Relaxed structures from a DFT study of interstitial H in amorphous Ga-Zn oxide (Ga:Zn = 5:1)

They can include metastable forms and reference structures, such as a clean host or a free molecule. Learned potentials proposed many of the starting structures, and made any amorphous part.

A periodic cell (Ga60HO102Zn12, charge +1), relaxed in r2SCAN:
175
Lattice="12.8269 0 0 0 12.8269 0 0 0 12.8269" pbc="T T T"
O 8.656 0.919 0.009
O 5.244 6.115 0.072
Ga 6.174 4.538 0.158
Ga 5.024 12.798 0.21
Ga 1.533 4.078 0.306
O 2.418 8.812 0.312
O 7.888 5.316 0.412
Ga 8.434 9.019 0.432
O 6.763 2.865 0.725
O 10.25 8.837 0.792
Ga 3.828 9.925 0.782
Ga 1.277 11.771 0.778
O 11.214 1.061 0.913
O 12.506 4.805 0.999
O 0.08 10.326 0.97
O 12.72 7.559 1.114
Ga 5.695 7.684 1.278
Ga 11.028 10.494 1.325
O 3.79 0.78 1.357
Ga 0.169 1.793 1.401
O 2.216 5.569 1.355
O 6.349 12.494 1.441
Ga 3.566 2.541 1.517
Ga 1.108 8.9 1.6
O 9.318 11.243 1.673
O 7.44 8.204 1.806
O 2.645 11.076 1.761
Zn 7.058 1.358 2.037
O 1.795 2.951 1.978
Ga 8.643 4.795 1.99
O 0.803 0.179 2.128
Ga 0.612 6.182 2.098
O 4.926 9.438 2.233
O 4.626 3.902 2.328
Ga 11.322 4.356 2.382
O 10.083 5.899 2.37
Ga 10.386 1.587 2.477
O 9.611 3.348 2.533
Ga 3.595 5.514 2.53
O 4.907 6.759 2.695
O 12.042 2.677 2.79
Zn 5.694 11.243 2.782
O 1.561 7.743 3.035
O 8.759 0.832 3.092
O 7.21 5.075 3.192
H 6.847 5.975 3.249
O 11.645 10.63 3.17
Ga 8.805 11.809 3.329
Zn 2.898 12.716 3.279
Ga 7.739 8.889 3.539
Ga 12.63 12.155 3.505
O 12.41 5.523 3.553
O 7.343 10.694 3.647
O 6.754 2.3 3.703
O 11.309 0.544 3.843
Ga 5.853 3.84 3.767
Zn 4.665 8.398 3.839
Ga 10.602 6.824 3.895
Zn 1.825 3.335 3.974
O 9.439 8.374 3.984
O 4.411 11.788 4.089
O 2.864 5.102 4.209
O 3.033 1.812 4.261
O 11.871 8.121 4.291
O 6.488 8.139 4.639
Ga 10.755 9.664 4.558
Ga 0.786 7.704 4.716
O 1.215 12.119 4.652
Ga 8.294 1.874 4.769
O 9.605 11.15 4.854
Ga 11.858 1.948 4.955
O 0.284 3.3 5.144
O 5.409 4.724 5.349
O 3.636 7.72 5.265
O 10.09 2.496 5.354
O 10.517 5.632 5.367
Ga 12.349 4.965 5.609
Ga 3.853 5.884 5.565
O 8.016 0.317 5.72
O 1.33 9.141 5.785
Ga 4.902 11.818 5.822
Ga 3.496 1.736 6.01
O 0.702 6.367 6.01
O 7.543 2.94 6.186
Ga 8.254 11.286 6.18
O 12.152 0.736 6.418
O 4.983 0.757 6.396
Ga 7.028 8.01 6.388
O 11.217 9.779 6.414
Ga 0.932 12.65 6.373
Ga 3.09 9.04 6.477
O 7.671 6.242 6.575
O 8.396 9.233 6.631
O 6.46 11.158 6.641
Ga 6.855 4.548 6.652
O 3.982 10.556 6.821
Ga 9.526 5.923 6.947
Zn 6.779 1.225 6.965
Ga 0.102 9.717 7.025
O 2.268 0.798 7.071
Ga 10.069 3.053 7.118
Zn 10.586 0.047 7.186
O 3.192 3.073 7.304
O 11.727 4.038 7.256
O 3.999 5.956 7.404
Ga 9.963 8.875 7.523
O 5.683 8.461 7.565
O 0.844 11.282 7.614
O 9.285 11.636 7.719
Zn 1.112 7.117 7.828
O 10.374 7.175 7.841
O 9.065 4.38 7.875
O 2.783 8.181 8.074
O 9.943 1.597 8.232
Ga 4.102 4.326 8.212
Ga 5.731 10.32 8.154
O 5.993 4.23 8.297
O 0.005 8.648 8.488
Ga 4.442 7.549 8.624
Ga 2.328 1.791 8.668
O 7.007 0.947 8.821
Ga 12.618 4.138 8.872
O 0.982 5.547 8.863
O 10.038 9.478 9.319
O 4.778 11.554 9.259
O 7.192 10.116 9.353
Ga 8.821 10.902 9.366
Ga 8.696 1.026 9.472
O 0.929 2.794 9.495
Ga 1.16 11.491 9.453
O 1.488 0.419 9.733
Zn 5.375 0.497 9.694
O 3.9 1.806 9.735
Zn 9.476 4.055 9.836
Ga 6.467 5.044 9.889
O 5.371 6.514 9.936
Ga 11.787 9.302 9.85
O 3.457 4.449 9.95
O 12.229 11.121 9.956
O 4.77 8.93 10.126
O 11.341 4.254 10.166
O 8.178 5.402 10.343
Ga 1.996 5.526 10.376
O 2.156 10.295 10.405
Ga 3.963 10.557 10.539
O 9.023 12.319 10.504
O 8.648 2.422 10.733
Ga 0.499 1.538 10.922
O 2.776 7.099 10.902
O 11.457 1.088 10.951
Ga 4.164 3.068 11.023
Zn 6.706 9.26 11.025
O 5.929 3.797 11.216
O 12.455 8.479 11.316
Zn 1.603 8.624 11.349
Ga 11.802 12.142 11.434
Ga 4.54 7.277 11.469
O 5.747 0.988 11.647
O 0.823 4.998 11.651
O 7.986 7.909 11.841
Ga 8.733 6.261 11.855
Ga 7.286 1.995 11.976
Ga 11.709 4.714 11.975
O 10.582 6.306 12.029
O 0.664 12.555 12.1
Ga 10.289 1.865 12.255
O 4.287 11.239 12.283
O 7.727 10.468 12.37
O 10.627 11.25 12.421
O 0.646 2.453 12.537
O 3.375 3.378 12.646
O 5.152 8.641 12.612
Ga 8.848 11.904 12.594
O 10.391 3.614 12.651
Ga 11.44 7.777 12.685

A periodic cell (Ga60HO102Zn12, charge +1), relaxed in HSE06:
175
Lattice="12.8269 0 0 0 12.8269 0 0 0 12.8269" pbc="T T T"
Ga 6.207 4.545 0.126
O 5.27 6.114 0.063
Ga 5.028 12.797 0.208
Ga 1.52 4.076 0.312
O 2.404 8.842 0.319
O 7.913 5.31 0.401
Ga 8.438 9.019 0.429
O 6.763 2.867 0.706
O 10.254 8.844 0.778
Ga 3.826 9.933 0.785
Ga 1.279 11.772 0.799
O 11.219 1.065 0.934
O 12.497 4.806 0.996
O 0.082 10.331 1.008
O 12.719 7.553 1.101
O 3.805 0.8 1.339
Ga 5.691 7.687 1.271
Ga 11.026 10.496 1.331
Ga 0.17 1.794 1.413
O 2.205 5.561 1.369
O 6.34 12.505 1.45
Ga 3.561 2.55 1.497
Ga 1.096 8.889 1.598
O 9.32 11.244 1.668
O 7.435 8.213 1.798
O 2.668 11.106 1.758
Zn 7.058 1.365 2.042
O 1.796 2.948 1.979
Ga 8.649 4.804 1.99
O 0.794 0.179 2.14
Ga 0.603 6.182 2.095
O 4.924 9.437 2.227
O 4.608 3.891 2.345
Ga 11.325 4.362 2.385
O 10.08 5.9 2.386
Ga 10.393 1.598 2.493
O 9.621 3.358 2.514
Ga 3.591 5.505 2.532
O 4.9 6.754 2.677
O 12.042 2.687 2.786
Zn 5.697 11.24 2.784
O 1.537 7.745 3.035
O 8.767 0.835 3.098
O 7.197 5.081 3.162
H 6.826 5.973 3.209
O 11.624 10.65 3.178
Ga 8.806 11.81 3.321
Zn 2.905 12.711 3.292
O 12.403 5.533 3.547
Ga 7.743 8.888 3.531
Ga 12.623 12.161 3.515
O 7.352 10.689 3.629
O 6.769 2.317 3.701
Ga 5.855 3.844 3.757
Zn 4.684 8.384 3.832
O 11.321 0.564 3.853
Ga 10.602 6.827 3.902
Zn 1.829 3.33 3.98
O 9.44 8.376 3.979
O 4.419 11.786 4.097
O 2.869 5.103 4.213
O 3.01 1.795 4.291
O 11.863 8.129 4.286
O 6.502 8.139 4.637
Ga 10.746 9.669 4.556
Ga 0.77 7.707 4.715
O 1.195 12.109 4.67
Ga 8.29 1.873 4.778
O 9.592 11.149 4.849
Ga 11.853 1.953 4.977
O 0.268 3.31 5.135
O 5.416 4.732 5.334
O 3.648 7.722 5.263
O 10.083 2.497 5.367
O 10.521 5.643 5.377
Ga 12.343 4.968 5.614
Ga 3.861 5.888 5.556
O 8.005 0.318 5.717
O 1.331 9.126 5.796
Ga 4.901 11.806 5.827
Ga 3.484 1.718 6.03
O 0.688 6.371 6.004
O 7.529 2.943 6.186
Ga 8.254 11.291 6.178
O 4.97 0.742 6.397
O 12.152 0.743 6.428
Ga 7.037 8.008 6.385
O 11.219 9.773 6.406
Ga 0.925 12.653 6.383
Ga 3.092 9.029 6.477
Ga 6.846 4.551 6.643
O 7.67 6.237 6.57
O 8.399 9.23 6.626
O 6.462 11.149 6.635
O 3.989 10.538 6.818
Zn 6.766 1.227 6.96
Ga 9.52 5.924 6.952
Ga 0.101 9.721 7.021
O 2.254 0.797 7.093
Ga 10.075 3.057 7.127
Zn 10.586 0.063 7.21
O 3.203 3.055 7.323
O 11.734 4.028 7.259
O 3.998 5.951 7.39
Ga 9.964 8.881 7.518
O 5.697 8.458 7.567
O 0.831 11.283 7.619
O 9.289 11.632 7.71
Zn 1.108 7.111 7.825
O 10.349 7.182 7.844
O 9.073 4.381 7.873
O 2.794 8.164 8.07
O 9.932 1.605 8.241
Ga 4.095 4.333 8.205
Ga 5.745 10.317 8.152
O 5.984 4.244 8.288
O 0 8.648 8.477
Ga 4.454 7.551 8.618
Ga 2.327 1.789 8.687
O 7.001 0.927 8.81
Ga 12.618 4.137 8.876
O 0.974 5.549 8.874
O 10.051 9.492 9.306
O 7.206 10.111 9.344
O 4.794 11.541 9.263
Ga 8.826 10.905 9.355
Ga 8.679 1.027 9.472
O 0.919 2.785 9.498
Ga 1.167 11.492 9.455
O 1.483 0.418 9.748
Zn 5.373 0.496 9.704
O 3.889 1.804 9.765
Zn 9.467 4.047 9.846
Ga 11.793 9.301 9.842
O 3.44 4.455 9.936
Ga 6.461 5.046 9.879
O 5.358 6.508 9.93
O 12.246 11.112 9.969
O 4.781 8.922 10.129
O 11.337 4.27 10.157
O 8.166 5.401 10.344
Ga 1.987 5.533 10.383
O 2.174 10.296 10.39
Ga 3.977 10.55 10.54
O 9.023 12.317 10.491
O 8.612 2.422 10.717
Ga 0.5 1.538 10.932
O 2.772 7.093 10.927
O 11.469 1.075 10.968
Ga 4.148 3.095 11.019
Zn 6.725 9.255 11.014
O 5.908 3.813 11.203
O 12.452 8.484 11.311
Zn 1.609 8.635 11.35
Ga 11.826 12.132 11.443
Ga 4.54 7.272 11.467
O 5.776 0.962 11.648
O 0.818 4.984 11.652
Ga 8.739 6.264 11.843
O 7.996 7.908 11.841
Ga 7.299 1.972 11.982
Ga 11.706 4.713 11.965
O 10.585 6.308 12.026
O 0.678 12.542 12.114
Ga 10.313 1.848 12.273
O 4.298 11.233 12.282
O 7.744 10.465 12.364
O 10.642 11.261 12.431
O 0.647 2.442 12.547
O 3.358 3.39 12.639
O 10.396 3.6 12.617
O 5.132 8.632 12.614
Ga 8.863 11.897 12.585
Ga 11.441 7.78 12.676
O 8.679 0.911 12.819

A periodic cell (Ga60HO102Zn12, charge -1), relaxed in r2SCAN:
175
Lattice="12.8269 0 0 0 12.8269 0 0 0 12.8269" pbc="T T T"
O 2.416 8.617 0.126
O 5.75 6.058 0.165
Ga 5.104 12.732 0.241
Ga 1.581 4.08 0.295
O 8.219 5.015 0.315
Ga 8.48 9.196 0.501
O 10.309 8.82 0.642
Ga 3.838 9.724 0.645
O 6.675 2.727 0.745
Ga 6.42 4.541 0.837
O 0.001 10.308 0.815
Ga 1.266 11.701 0.781
O 11.281 1.004 0.949
O 12.58 4.833 1
O 12.759 7.598 1.106
Ga 5.829 7.637 1.24
Ga 11.006 10.445 1.301
O 3.817 0.686 1.381
Ga 0.247 1.748 1.392
O 2.226 5.494 1.428
Ga 3.614 2.469 1.489
Ga 1.206 8.969 1.504
O 6.386 12.426 1.516
O 2.451 10.649 1.696
O 7.475 8.303 1.832
O 9.209 10.787 1.805
Zn 7.128 1.309 2.025
O 1.85 2.875 1.983
Ga 8.796 4.76 2.031
Ga 0.656 6.237 2.092
O 4.954 9.459 2.141
O 0.917 0.126 2.156
O 4.643 3.848 2.337
Ga 11.448 4.32 2.391
O 10.191 5.88 2.395
Ga 10.45 1.55 2.494
O 9.736 3.305 2.634
Ga 3.625 5.472 2.565
O 4.801 6.824 2.579
O 7.07 4.915 2.652
O 12.159 2.637 2.808
Zn 5.649 11.202 2.823
O 1.604 7.77 2.986
O 8.808 0.744 3.059
O 11.702 10.644 3.135
Ga 8.77 11.721 3.299
Zn 2.869 0.018 3.474
Ga 12.669 12.154 3.517
O 12.501 5.498 3.563
Ga 7.732 8.883 3.59
O 6.806 2.251 3.731
Ga 5.985 3.869 3.742
Zn 4.65 8.389 3.743
O 7.285 10.71 3.84
O 11.346 0.539 3.861
Ga 10.63 6.836 3.903
Zn 1.845 3.357 3.951
O 9.45 8.362 4.005
O 4.351 11.769 4.121
O 2.915 5.074 4.244
O 11.909 8.127 4.219
O 3.04 1.838 4.331
Ga 10.787 9.665 4.507
Ga 0.838 7.747 4.665
O 6.432 8.177 4.656
O 1.211 12.202 4.714
Ga 8.344 1.883 4.772
O 9.626 11.136 4.835
Ga 11.909 1.98 4.939
O 0.336 3.322 5.17
O 3.627 7.718 5.189
O 5.502 4.759 5.318
O 10.128 2.52 5.35
O 10.555 5.642 5.363
Ga 12.402 5 5.594
Ga 3.907 5.901 5.57
O 1.355 9.214 5.698
O 8.244 0.341 5.824
Ga 4.897 11.794 5.86
O 0.716 6.427 5.983
Ga 3.52 1.736 6.072
Ga 8.195 11.148 6.122
O 7.566 2.946 6.189
O 5.032 0.758 6.357
O 12.069 0.774 6.409
Ga 6.939 7.981 6.414
Ga 3.134 9.043 6.4
O 11.25 9.742 6.353
Ga 0.853 12.723 6.438
O 7.704 6.251 6.531
O 8.363 9.178 6.587
Ga 6.899 4.561 6.684
O 6.442 11.167 6.715
Zn 10.259 0.147 6.819
O 3.948 10.574 6.842
Ga 9.543 5.964 6.928
Zn 6.825 1.21 6.954
Ga 0.138 9.72 6.977
O 2.253 0.817 7.109
Ga 10.132 3.093 7.121
O 11.768 4.074 7.257
O 3.272 3.045 7.369
O 3.915 5.967 7.395
Ga 9.965 8.916 7.475
O 5.598 8.388 7.584
O 0.772 11.313 7.622
O 9.296 11.517 7.616
Zn 1.152 7.118 7.812
O 10.393 7.216 7.812
O 9.101 4.414 7.856
O 2.737 8.245 7.967
O 9.947 1.603 8.166
Ga 4.147 4.375 8.209
O 6.027 4.345 8.323
Ga 5.675 10.248 8.263
O 0.023 8.67 8.448
Ga 2.358 1.8 8.723
O 7.037 1.064 8.821
Ga 12.638 4.157 8.888
O 0.985 5.557 8.857
Ga 4.271 7.645 8.861
O 4.778 11.698 9.221
O 10.051 9.483 9.286
Ga 8.812 10.894 9.271
Ga 8.733 1.13 9.45
O 7.225 10.067 9.359
Ga 1.114 11.508 9.448
O 0.936 2.806 9.506
O 1.447 0.429 9.74
Zn 5.427 0.575 9.717
O 3.878 1.786 9.833
Zn 9.474 4.161 9.836
Ga 11.79 9.276 9.814
O 3.477 4.455 9.931
O 4.847 9.194 9.906
Ga 6.462 5.077 10.008
O 5.377 6.568 10.1
O 12.234 11.083 10.061
O 11.352 4.229 10.18
O 8.195 5.512 10.326
Ga 2.05 5.596 10.355
O 2.855 7.269 10.374
O 2.179 10.373 10.382
O 9.019 12.347 10.381
Ga 3.973 10.706 10.513
O 8.711 2.492 10.734
Ga 0.484 1.559 10.924
O 11.463 1.06 10.977
Ga 4.207 3.126 11.037
Zn 6.672 9.095 10.995
O 6.008 3.639 11.137
O 12.509 8.39 11.214
Zn 1.653 8.622 11.155
Ga 11.827 12.126 11.524
O 0.883 5.039 11.639
O 5.872 0.846 11.662
Ga 4.388 6.819 11.727
Ga 7.208 2.163 11.883
Ga 8.737 6.287 11.912
Ga 11.753 4.71 11.984
O 10.625 6.281 12.001
O 8.007 7.945 11.966
H 3.37 5.755 12.218
O 0.686 12.592 12.154
Ga 10.311 1.84 12.288
O 7.687 10.52 12.29
O 4.286 11.195 12.317
Ga 8.743 11.993 12.268
O 0.659 2.47 12.535
O 5.071 8.441 12.514
O 10.524 11.401 12.512
O 3.363 3.287 12.646
Ga 11.521 7.745 12.627
O 8.656 0.947 12.777
O 10.583 3.536 12.768

A periodic cell (Ga60HO102Zn12, charge -1), relaxed in HSE06:
175
Lattice="12.8269 0 0 0 12.8269 0 0 0 12.8269" pbc="T T T"
O 2.414 8.63 0.127
O 5.75 6.05 0.159
Ga 5.111 12.731 0.227
Ga 1.57 4.081 0.295
O 8.239 5.046 0.319
Ga 8.486 9.204 0.506
O 10.316 8.827 0.622
Ga 3.841 9.721 0.648
O 6.702 2.737 0.727
Ga 6.454 4.547 0.813
O 0.001 10.312 0.844
Ga 1.267 11.702 0.807
O 11.29 1.016 0.97
O 12.57 4.831 0.998
O 12.766 7.598 1.094
Ga 5.83 7.628 1.232
O 3.825 0.703 1.329
Ga 11.004 10.439 1.308
Ga 0.255 1.753 1.411
O 2.216 5.487 1.432
Ga 3.607 2.471 1.468
Ga 1.21 8.97 1.504
O 6.372 12.437 1.521
O 2.451 10.642 1.697
O 7.468 8.309 1.825
O 9.211 10.754 1.824
Zn 7.127 1.315 2.022
O 1.854 2.871 1.987
Ga 8.807 4.769 2.03
Ga 0.652 6.242 2.087
O 4.951 9.459 2.141
O 0.91 0.125 2.177
O 4.635 3.833 2.34
Ga 11.459 4.329 2.404
O 10.193 5.881 2.416
Ga 10.451 1.561 2.506
O 9.753 3.317 2.618
O 7.077 4.906 2.634
Ga 3.626 5.458 2.551
O 4.799 6.813 2.563
O 12.163 2.646 2.816
Zn 5.637 11.205 2.823
O 1.585 7.775 2.987
O 8.813 0.741 3.051
O 11.685 10.66 3.144
Ga 8.763 11.72 3.292
Zn 2.836 0.001 3.55
Ga 12.652 12.162 3.528
O 12.505 5.508 3.559
Ga 7.734 8.889 3.58
O 6.822 2.264 3.724
Ga 5.987 3.872 3.722
Zn 4.671 8.369 3.737
O 7.281 10.71 3.828
O 11.347 0.559 3.869
Ga 10.627 6.843 3.914
Zn 1.852 3.356 3.958
O 9.447 8.364 4.006
O 4.345 11.767 4.133
O 2.923 5.071 4.232
O 11.901 8.135 4.217
O 3.01 1.822 4.372
Ga 10.776 9.669 4.504
Ga 0.824 7.752 4.663
O 6.449 8.175 4.655
O 1.179 12.192 4.74
Ga 8.337 1.89 4.78
O 9.61 11.133 4.828
Ga 11.902 1.995 4.947
O 0.323 3.336 5.163
O 3.642 7.716 5.188
O 5.509 4.765 5.293
O 10.118 2.53 5.354
O 10.562 5.654 5.373
Ga 12.4 5.008 5.599
Ga 3.91 5.897 5.553
O 1.359 9.199 5.715
O 8.242 0.346 5.817
Ga 4.894 11.78 5.867
O 0.708 6.433 5.978
Ga 3.508 1.719 6.102
Ga 8.195 11.143 6.119
O 7.543 2.95 6.186
O 11.251 9.738 6.345
O 5.017 0.741 6.36
O 12.058 0.79 6.41
Ga 6.945 7.979 6.412
Ga 3.14 9.023 6.407
O 7.699 6.245 6.53
Ga 0.831 12.734 6.459
O 8.366 9.176 6.587
Ga 6.881 4.564 6.672
O 6.443 11.156 6.706
Zn 10.235 0.166 6.809
O 3.957 10.551 6.84
Zn 6.812 1.21 6.944
Ga 9.535 5.961 6.93
Ga 0.136 9.727 6.973
O 2.233 0.816 7.135
Ga 10.148 3.097 7.128
O 11.78 4.068 7.26
O 3.281 3.024 7.396
O 3.909 5.947 7.368
Ga 9.969 8.916 7.467
O 5.613 8.384 7.593
O 0.75 11.319 7.633
O 9.296 11.516 7.601
Zn 1.152 7.112 7.811
O 10.369 7.218 7.813
O 9.113 4.412 7.85
O 2.754 8.221 7.971
O 9.937 1.608 8.164
Ga 4.139 4.379 8.207
O 6.019 4.354 8.315
Ga 5.688 10.245 8.262
O 0.019 8.671 8.435
Ga 2.355 1.799 8.747
O 7.03 1.034 8.805
Ga 12.641 4.158 8.894
O 0.985 5.556 8.865
Ga 4.285 7.654 8.876
O 4.79 11.684 9.224
O 10.067 9.497 9.268
O 7.239 10.07 9.349
Ga 8.821 10.896 9.252
Ga 8.718 1.131 9.438
O 0.925 2.796 9.513
Ga 1.116 11.511 9.454
Zn 5.421 0.573 9.719
O 1.444 0.427 9.761
Zn 9.467 4.159 9.838
Ga 11.798 9.274 9.805
O 3.87 1.784 9.858
O 3.466 4.457 9.924
O 4.865 9.191 9.916
Ga 6.458 5.074 10.002
O 5.366 6.557 10.095
O 12.249 11.073 10.082
O 11.349 4.248 10.17
O 8.185 5.514 10.33
Ga 2.047 5.599 10.362
O 2.855 7.266 10.386
O 2.194 10.374 10.363
O 9.027 12.345 10.359
Ga 3.983 10.699 10.513
O 8.672 2.498 10.698
Ga 0.484 1.558 10.938
O 11.476 1.046 10.995
Ga 4.197 3.143 11.037
Zn 6.699 9.104 10.989
O 5.995 3.644 11.131
O 12.509 8.394 11.207
Zn 1.658 8.631 11.156
Ga 11.848 12.115 11.542
O 0.876 5.03 11.637
O 5.9 0.831 11.655
Ga 4.387 6.816 11.725
Ga 7.213 2.161 11.868
Ga 8.746 6.301 11.899
Ga 11.746 4.713 11.975
O 10.631 6.289 11.997
O 8.016 7.954 11.967
H 3.366 5.747 12.223
Ga 8.76 11.998 12.235
O 0.698 12.58 12.173
Ga 10.337 1.823 12.308
O 7.71 10.528 12.287
O 4.298 11.184 12.314
O 0.661 2.461 12.549
O 5.062 8.427 12.523
O 10.532 11.421 12.533
O 3.349 3.301 12.64
Ga 11.528 7.749 12.62
O 8.677 0.947 12.745
O 10.574 3.53 12.728

A periodic cell (Ga60HO102Zn12, charge +1), relaxed in r2SCAN:
175
Lattice="12.8269 0 0 0 12.8269 0 0 0 12.8269" pbc="T T T"
O 5.328 6.177 0.142
O 8.065 5.359 0.207
Ga 5.024 12.803 0.244
Ga 1.543 4.045 0.281
O 2.392 8.847 0.357
Ga 8.408 9.046 0.432
O 7.127 2.978 0.706
O 10.23 8.852 0.776
Ga 3.814 9.951 0.821
Ga 1.268 11.779 0.796
O 11.209 1.11 0.896
Ga 8.822 3.886 0.945
Ga 6.336 4.85 0.884
O 12.301 4.785 1.028
O 0.069 10.332 0.983
O 12.671 7.552 1.107
Ga 11.014 10.501 1.332
O 3.813 0.81 1.399
Ga 0.157 1.817 1.435
O 2.118 5.528 1.376
Ga 5.66 7.755 1.355
Ga 3.556 2.567 1.51
O 6.356 12.523 1.474
Ga 1.064 8.88 1.616
O 9.326 11.276 1.687
O 7.423 8.271 1.813
O 2.65 11.133 1.785
Zn 7.069 1.377 2.047
O 1.771 2.945 1.981
O 0.764 0.186 2.132
Ga 0.52 6.16 2.086
O 4.641 3.959 2.217
O 4.922 9.505 2.278
Ga 10.407 1.516 2.499
O 9.634 3.291 2.453
Ga 11.236 4.351 2.523
Ga 3.53 5.53 2.532
O 7.092 5.064 2.56
H 8.977 5.787 2.619
O 9.948 5.925 2.553
O 4.703 6.879 2.682
Zn 5.718 11.273 2.827
O 12.04 2.668 2.873
O 1.497 7.708 3.04
O 8.753 0.833 3.102
O 11.644 10.607 3.181
Zn 2.918 12.725 3.287
Ga 8.807 11.811 3.352
Ga 12.64 12.126 3.516
Ga 6.057 4.043 3.64
O 12.318 5.56 3.559
Ga 7.732 8.872 3.564
O 6.752 2.364 3.692
O 7.362 10.695 3.685
O 11.307 0.503 3.853
Zn 4.638 8.453 3.884
Zn 1.832 3.339 4.002
Ga 10.625 6.856 4.031
O 9.443 8.394 4.043
O 4.415 11.796 4.124
O 2.883 5.076 4.227
O 2.988 1.788 4.276
O 11.886 8.148 4.395
Ga 10.753 9.694 4.597
O 6.455 8.203 4.68
O 1.22 12.088 4.661
Ga 8.261 1.894 4.767
Ga 0.814 7.698 4.753
Ga 11.872 1.957 4.923
O 9.619 11.188 4.887
O 0.286 3.328 5.17
O 10.1 2.517 5.317
O 5.511 4.807 5.271
O 3.611 7.718 5.29
O 10.544 5.63 5.461
Ga 3.923 5.886 5.54
O 7.988 0.333 5.717
Ga 12.357 4.952 5.723
O 1.356 9.129 5.823
Ga 4.89 11.824 5.857
Ga 3.491 1.744 6.015
O 0.714 6.355 6.044
O 7.56 2.954 6.206
Ga 8.235 11.3 6.185
O 12.161 0.743 6.393
O 4.969 0.764 6.426
Ga 7.03 8.017 6.407
Ga 0.938 12.651 6.371
Ga 3.107 9.018 6.535
O 11.216 9.82 6.455
O 7.69 6.257 6.599
Ga 6.851 4.565 6.654
O 8.397 9.244 6.651
O 6.451 11.164 6.66
O 3.986 10.547 6.865
Zn 6.765 1.251 6.975
Ga 9.519 5.935 7.019
Ga 0.11 9.719 7.033
Zn 10.595 0.024 7.138
O 2.263 0.804 7.081
Ga 10.08 3.035 7.094
O 3.183 3.086 7.305
O 11.75 4.007 7.327
O 4.038 5.945 7.389
Ga 9.962 8.888 7.54
O 5.69 8.455 7.596
O 0.858 11.283 7.616
O 9.272 11.656 7.72
O 9.096 4.357 7.87
Zn 1.137 7.099 7.862
O 10.383 7.194 7.888
O 2.81 8.147 8.131
O 9.946 1.571 8.189
Ga 4.107 4.323 8.223
Ga 5.723 10.321 8.169
O 5.993 4.236 8.292
O 0.027 8.639 8.49
Ga 2.334 1.79 8.679
Ga 4.48 7.511 8.656
O 6.987 0.946 8.833
Ga 12.626 4.119 8.947
O 0.959 5.556 8.937
O 10.05 9.487 9.334
O 4.778 11.548 9.293
Ga 8.698 0.999 9.424
O 7.197 10.138 9.351
Ga 8.83 10.904 9.363
Ga 1.189 11.481 9.45
O 0.953 2.789 9.546
O 1.498 0.409 9.742
Zn 5.35 0.5 9.705
O 3.897 1.812 9.731
Zn 9.471 4.047 9.805
Ga 11.805 9.293 9.841
Ga 6.462 4.984 9.943
O 12.256 11.106 9.95
O 3.463 4.454 9.967
O 5.375 6.48 9.989
O 11.337 4.178 10.247
O 8.196 5.467 10.178
O 4.795 8.923 10.161
Ga 2.01 5.53 10.43
O 2.169 10.284 10.42
O 9.047 12.323 10.49
Ga 3.973 10.548 10.576
O 8.671 2.413 10.669
O 11.473 1.056 10.92
Ga 0.519 1.514 10.95
Ga 4.207 3.07 11.031
O 2.8 7.086 10.99
Zn 6.69 9.314 11.027
O 5.994 3.642 11.151
O 12.47 8.498 11.322
Zn 1.624 8.621 11.379
Ga 11.818 12.108 11.423
Ga 4.582 7.28 11.522
O 5.7 1.022 11.692
O 0.797 5.037 11.708
Ga 8.734 6.366 11.665
Ga 7.174 2.155 11.811
O 8 7.999 11.779
Ga 11.68 4.74 12.01
O 10.587 6.329 11.959
O 0.665 12.564 12.111
Ga 10.255 1.743 12.171
O 4.271 11.261 12.31
O 7.693 10.509 12.394
O 10.62 11.275 12.432
O 0.555 2.485 12.547
O 3.305 3.327 12.61
O 10.221 3.549 12.573
Ga 8.826 11.927 12.595
Ga 11.417 7.802 12.657
O 5.117 8.683 12.659
O 8.623 0.935 12.772
